Relaxed structures: Fm-3m CaTe(100) on Amm2 BaTiO3(100)

4 cells of CaTe(100) on 5 of BaTiO3(100), with [01-1] along [031]; the film is strained by −0.1% and −0.4% in the plane and +0.3% along its normal. The learned potential PET-MAD placed the film on the substrate, for up to three pairs of terminations. DFT then relaxed up to 6 Å on each side of the interface, with the rest of the substrate held and the rest of the film rigid, and the same atoms of each slab alone.

The interface (25 Ba, 24 Ca, 75 O, 24 Te and 25 Ti atoms), relaxed in r2SCAN+rVV10:
173
Lattice="-8.0162 4.0134 0 -4.0345 -8.0268 0 0 0 50.4" pbc="T T F"
O -5.98 -5.962 6.873
Ba -8.033 -4.016 6.921
Ba -4.02 -4.016 6.921
O -9.983 -1.949 6.873
O -5.97 -1.949 6.873
O -1.956 -1.949 6.873
Ba -8.022 -0.002 6.921
Ba -4.009 -0.002 6.921
O -5.959 2.065 6.873
Ba -8.012 4.011 6.921
Ti -6.064 -6.054 8.765
O -7.977 -5.98 8.78
O -3.964 -5.98 8.78
O -10.003 -3.945 8.78
O -5.99 -3.945 8.78
Ti -10.067 -2.04 8.765
O -7.966 -1.967 8.78
Ti -6.053 -2.04 8.765
O -3.953 -1.967 8.78
Ti -2.04 -2.04 8.765
O -9.992 0.068 8.78
O -5.979 0.068 8.78
O -1.966 0.068 8.78
O -7.956 2.046 8.78
Ti -6.043 1.973 8.765
O -5.981 -5.965 10.808
Ba -12.045 -4.01 10.816
Ba -8.031 -4.01 10.816
Ba -4.018 -4.01 10.816
O -9.984 -1.951 10.808
O -5.971 -1.951 10.808
O -1.958 -1.951 10.808
Ba -8.021 0.003 10.816
Ba -4.007 0.003 10.816
O -5.96 2.062 10.808
Ti -6.077 -6.061 12.778
O -7.961 -5.971 12.778
O -3.948 -5.971 12.778
O -9.995 -3.932 12.778
O -5.982 -3.932 12.778
Ti -10.08 -2.048 12.778
O -7.951 -1.958 12.778
Ti -6.067 -2.048 12.778
O -3.937 -1.958 12.778
Ti -2.054 -2.048 12.778
O -9.985 0.081 12.778
O -5.971 0.081 12.778
O -1.958 0.081 12.778
Ti -6.056 1.965 12.778
O -7.94 2.055 12.778
O -5.981 -5.965 14.764
Ba -12.045 -4.008 14.764
Ba -8.032 -4.008 14.764
Ba -4.019 -4.008 14.764
O -9.984 -1.952 14.764
O -5.97 -1.952 14.764
O -1.957 -1.952 14.764
Ba -8.022 0.005 14.764
Ba -4.008 0.005 14.764
O -5.96 2.062 14.764
Ti -6.077 -6.061 16.75
O -7.961 -5.971 16.75
O -3.948 -5.971 16.75
O -9.995 -3.932 16.75
O -5.982 -3.932 16.75
Ti -10.08 -2.048 16.75
O -7.951 -1.958 16.75
Ti -6.067 -2.048 16.75
O -3.937 -1.958 16.75
Ti -2.054 -2.048 16.75
O -9.985 0.081 16.75
O -5.971 0.081 16.75
O -1.958 0.081 16.75
Ti -6.056 1.965 16.75
O -7.94 2.055 16.75
O -5.981 -5.965 18.735
Ba -12.045 -4.008 18.735
Ba -8.032 -4.008 18.735
Ba -4.019 -4.008 18.735
O -9.984 -1.952 18.735
O -5.97 -1.952 18.735
O -1.957 -1.952 18.735
Ba -8.022 0.005 18.735
Ba -4.008 0.005 18.735
O -5.96 2.062 18.735
Ti -6.071 -6.085 20.733
O -7.949 -5.961 20.737
O -3.948 -5.977 20.697
O -9.98 -3.933 20.714
O -5.979 -3.908 20.74
O -1.971 -3.918 20.704
Ti -10.102 -2.069 20.666
Ti -6.095 -2.05 20.728
Ti -2.081 -2.071 20.723
O -7.937 -1.944 20.715
O -3.929 -1.95 20.736
O -5.958 0.101 20.725
O -1.955 0.092 20.72
Ti -6.047 1.968 20.708
O -7.909 2.062 20.718
O -9.983 -1.925 22.585
O -5.94 -5.983 22.727
O -1.924 -1.963 22.714
Ba -4.014 0.025 22.737
Ba -8.006 0.068 22.724
Ba -8.004 3.962 22.722
Ba -7.95 -4.071 22.821
Ba -4.108 -3.966 22.792
O -5.993 -1.919 22.756
O -5.969 2.065 22.772
Ti -10.074 -2.044 24.39
O -3.899 -5.956 24.546
O -1.998 -3.966 24.541
O -9.968 -3.871 24.514
O -8.05 -1.877 24.54
Ti -5.912 -6.299 24.707
Ti -2.155 -2.157 24.66
Ti -6.237 -1.911 24.712
O -3.914 -1.828 24.695
O -1.918 -0.056 24.684
Ti -6.058 2.066 24.721
O -7.71 -6.069 24.812
O -5.78 0.211 24.808
O -7.841 2.053 25.022
O -5.99 -3.646 25.078
Ca -4.04 0.072 26.489
Ca -6.032 -3.905 27.445
Te -5.097 -6.827 27.541
Te -9.147 -4.977 27.483
Ca -8.022 2.112 27.512
Te -2.917 -2.836 27.58
Te -6.978 -0.982 27.561
Ca -10.04 -1.878 27.863
Ca -9.036 -4.988 30.743
Te -6.03 -3.915 30.701
Te -8.014 2.111 30.719
Ca -5.109 -6.924 30.765
Ca -3.018 -2.84 30.767
Te -10.041 -1.914 30.821
Ca -6.954 -0.905 30.761
Te -4.013 0.102 30.756
Te -5.034 -6.923 33.928
Te -9.042 -4.917 33.928
Ca -6.029 -3.913 33.928
Te -3.017 -2.91 33.928
Ca -10.037 -1.906 33.928
Te -7.025 -0.903 33.928
Ca -4.012 0.1 33.928
Ca -8.02 2.107 33.928
Ca -5.034 -6.923 37.117
Ca -9.042 -4.917 37.117
Te -6.029 -3.913 37.117
Ca -3.017 -2.91 37.117
Te -10.037 -1.906 37.117
Ca -7.025 -0.903 37.117
Te -4.012 0.1 37.117
Te -8.02 2.107 37.117
Te -5.032 -6.919 40.272
Te -9.04 -4.913 40.272
Ca -6.023 -3.91 40.325
Te -3.015 -2.906 40.272
Ca -10.032 -1.903 40.325
Te -7.023 -0.899 40.272
Ca -4.006 0.104 40.325
Ca -8.014 2.11 40.325
Ca -5.032 -6.923 43.365
Ca -9.04 -4.916 43.365
Ca -3.015 -2.909 43.365
Ca -7.023 -0.903 43.365
Te -6.029 -3.911 43.533
Te -10.037 -1.905 43.533
Te -4.011 0.102 43.533
Te -8.019 2.109 43.533

The strained slab of Fm-3m CaTe(100) alone (24 Ca and 24 Te atoms), relaxed in r2SCAN+rVV10:
48
Lattice="-8.0162 4.0134 0 -4.0345 -8.0268 0 0 0 30.24" pbc="T T F"
Te -5.041 -6.926 7.111
Te -9.048 -4.921 7.112
Te -3.023 -2.913 7.11
Te -7.03 -0.906 7.11
Ca -6.034 -3.919 7.28
Ca -10.041 -1.912 7.285
Ca -4.017 0.096 7.278
Ca -8.025 2.102 7.279
Ca -5.038 -6.928 10.313
Ca -9.045 -4.921 10.313
Ca -3.02 -2.913 10.314
Ca -7.029 -0.908 10.313
Te -6.034 -3.916 10.37
Te -10.042 -1.909 10.37
Te -4.017 0.097 10.369
Te -8.024 2.106 10.371
Te -5.038 -6.928 13.525
Te -9.046 -4.921 13.525
Ca -6.034 -3.917 13.525
Te -3.021 -2.914 13.525
Ca -10.042 -1.911 13.525
Te -7.029 -0.907 13.525
Ca -4.017 0.096 13.525
Ca -8.025 2.103 13.525
Ca -5.038 -6.928 16.715
Ca -9.046 -4.921 16.715
Te -6.034 -3.917 16.715
Ca -3.021 -2.914 16.715
Te -10.042 -1.911 16.715
Ca -7.029 -0.907 16.715
Te -4.017 0.096 16.715
Te -8.025 2.103 16.715
Te -5.037 -6.923 19.869
Te -9.045 -4.917 19.869
Ca -6.028 -3.914 19.922
Te -3.019 -2.91 19.869
Ca -10.036 -1.907 19.922
Te -7.027 -0.903 19.869
Ca -4.011 0.099 19.922
Ca -8.019 2.106 19.922
Ca -5.036 -6.927 22.963
Ca -9.045 -4.92 22.963
Ca -3.019 -2.913 22.963
Ca -7.027 -0.907 22.963
Te -6.033 -3.915 23.13
Te -10.041 -1.909 23.13
Te -4.016 0.098 23.13
Te -8.024 2.105 23.13

The interface (25 Ba, 24 Ca, 75 O, 24 Te and 25 Ti atoms), relaxed in r2SCAN+rVV10:
173
Lattice="-8.0162 4.0134 0 -4.0345 -8.0268 0 0 0 50.4" pbc="T T F"
O -7.891 -5.929 6.522
O -3.878 -5.929 6.522
O -9.95 -3.867 6.524
O -5.936 -3.867 6.524
O -7.881 -1.916 6.522
O -3.867 -1.916 6.522
O -9.939 0.146 6.524
O -5.926 0.146 6.524
O -1.912 0.146 6.524
O -7.87 2.098 6.522
Ti -6.092 -6.077 6.643
Ti -10.095 -2.063 6.643
Ti -6.081 -2.063 6.643
Ti -2.068 -2.063 6.643
Ti -6.071 1.95 6.643
Ba -12.043 -4.007 8.441
Ba -8.029 -4.007 8.441
Ba -4.016 -4.007 8.441
Ba -8.018 0.006 8.441
Ba -4.005 0.006 8.441
O -5.973 -5.959 8.522
O -9.976 -1.945 8.522
O -5.963 -1.945 8.522
O -1.949 -1.945 8.522
O -5.952 2.068 8.522
Ti -6.096 -6.079 10.525
O -7.94 -5.962 10.509
O -3.927 -5.962 10.509
O -9.984 -3.913 10.509
O -5.971 -3.913 10.509
Ti -10.099 -2.066 10.525
Ti -6.086 -2.066 10.525
Ti -2.073 -2.066 10.525
O -7.93 -1.949 10.509
O -3.916 -1.949 10.509
O -9.974 0.1 10.509
O -5.96 0.1 10.509
O -1.947 0.1 10.509
Ti -6.075 1.947 10.525
O -7.919 2.064 10.509
O -5.981 -5.965 12.49
Ba -12.045 -4.008 12.49
Ba -8.032 -4.008 12.49
Ba -4.019 -4.008 12.49
O -9.984 -1.952 12.49
O -5.97 -1.952 12.49
O -1.957 -1.952 12.49
Ba -8.022 0.005 12.49
Ba -4.008 0.005 12.49
O -5.96 2.062 12.49
Ti -6.077 -6.061 14.476
O -7.961 -5.971 14.476
O -3.948 -5.971 14.476
O -9.995 -3.932 14.476
O -5.982 -3.932 14.476
Ti -10.08 -2.048 14.476
O -7.951 -1.958 14.476
Ti -6.067 -2.048 14.476
O -3.937 -1.958 14.476
Ti -2.054 -2.048 14.476
O -9.985 0.081 14.476
O -5.971 0.081 14.476
O -1.958 0.081 14.476
Ti -6.056 1.965 14.476
O -7.94 2.055 14.476
O -5.981 -5.965 16.462
Ba -12.045 -4.008 16.462
Ba -8.032 -4.008 16.462
Ba -4.019 -4.008 16.462
O -9.984 -1.952 16.462
O -5.97 -1.952 16.462
O -1.957 -1.952 16.462
Ba -8.022 0.005 16.462
Ba -4.008 0.005 16.462
O -5.96 2.062 16.462
Ti -6.077 -6.061 18.447
O -7.961 -5.971 18.447
O -3.948 -5.971 18.447
O -9.995 -3.932 18.447
O -5.982 -3.932 18.447
Ti -10.08 -2.048 18.447
O -7.951 -1.958 18.447
Ti -6.067 -2.048 18.447
O -3.937 -1.958 18.447
Ti -2.054 -2.048 18.447
O -9.985 0.081 18.447
O -5.971 0.081 18.447
O -1.958 0.081 18.447
Ti -6.056 1.965 18.447
O -7.94 2.055 18.447
Ba -8.053 -3.965 20.424
Ba -3.976 -3.975 20.42
O -10.006 -1.953 20.414
O -5.973 -1.976 20.414
O -1.961 -1.932 20.411
Ba -8.018 0.005 20.423
Ba -4.039 -0.015 20.424
O -5.939 2.063 20.412
Ba -7.98 3.987 20.42
O -5.986 -5.972 20.461
Ti -6.026 -6.012 22.281
O -10.012 -3.949 22.418
O -3.961 -1.963 22.418
O -9.991 0.06 22.446
O -5.98 0.064 22.45
O -7.964 2.043 22.444
O -7.911 -5.964 22.521
O -4.02 -5.969 22.525
O -5.977 -4.003 22.525
Ti -10.036 -2.051 22.502
Ti -2.051 -2.053 22.496
O -7.967 -1.969 22.453
Ti -6.019 -2.004 22.505
O -1.953 0.13 22.522
Ti -6.064 2.004 22.496
O -9.963 -1.986 24.337
O -1.993 -1.977 24.335
O -5.935 -1.93 24.335
O -5.983 2.102 24.331
Ba -7.975 -4.019 24.391
Ba -4.017 -4.048 24.408
Ba -8.02 0.001 24.356
Ba -0.043 0.017 24.396
Ba -3.98 0.077 24.376
O -5.989 -5.97 25.159
Ca -6.003 -5.977 27.29
Te -2.949 -4.936 27.888
Te -7.03 -2.922 27.878
Te -0.941 -0.994 27.891
Te -5.02 1.021 27.879
Ca -10.011 -3.963 28.172
Ca -3.986 -1.957 28.171
Ca -7.991 0.05 28.268
Te -6.002 -5.971 31.116
Ca -3.036 -4.978 31.133
Ca -6.988 -3.007 31.129
Ca -0.983 -0.909 31.133
Ca -4.933 1.063 31.13
Te -10.01 -3.965 31.21
Te -3.986 -1.958 31.209
Te -7.992 0.049 31.258
Ca -6.002 -5.971 34.349
Te -2.99 -4.968 34.349
Ca -10.01 -3.964 34.349
Te -6.998 -2.961 34.349
Ca -3.985 -1.958 34.349
Te -0.972 -0.955 34.349
Ca -7.993 0.049 34.349
Te -4.98 1.052 34.349
Te -6.002 -5.971 37.539
Ca -2.99 -4.968 37.539
Te -10.01 -3.964 37.539
Ca -6.998 -2.961 37.539
Te -3.985 -1.958 37.539
Ca -0.972 -0.955 37.539
Te -7.993 0.049 37.539
Ca -4.98 1.052 37.539
Ca -5.997 -5.968 40.746
Te -2.988 -4.964 40.693
Ca -10.005 -3.961 40.746
Te -6.996 -2.957 40.693
Ca -3.979 -1.954 40.746
Te -0.971 -0.951 40.693
Ca -7.987 0.052 40.746
Te -4.979 1.056 40.693
Ca -2.988 -4.967 43.787
Ca -6.996 -2.96 43.787
Ca -0.97 -0.954 43.787
Ca -4.979 1.053 43.787
Te -6.002 -5.969 43.954
Te -10.01 -3.962 43.954
Te -3.984 -1.956 43.954
Te -7.993 0.051 43.954
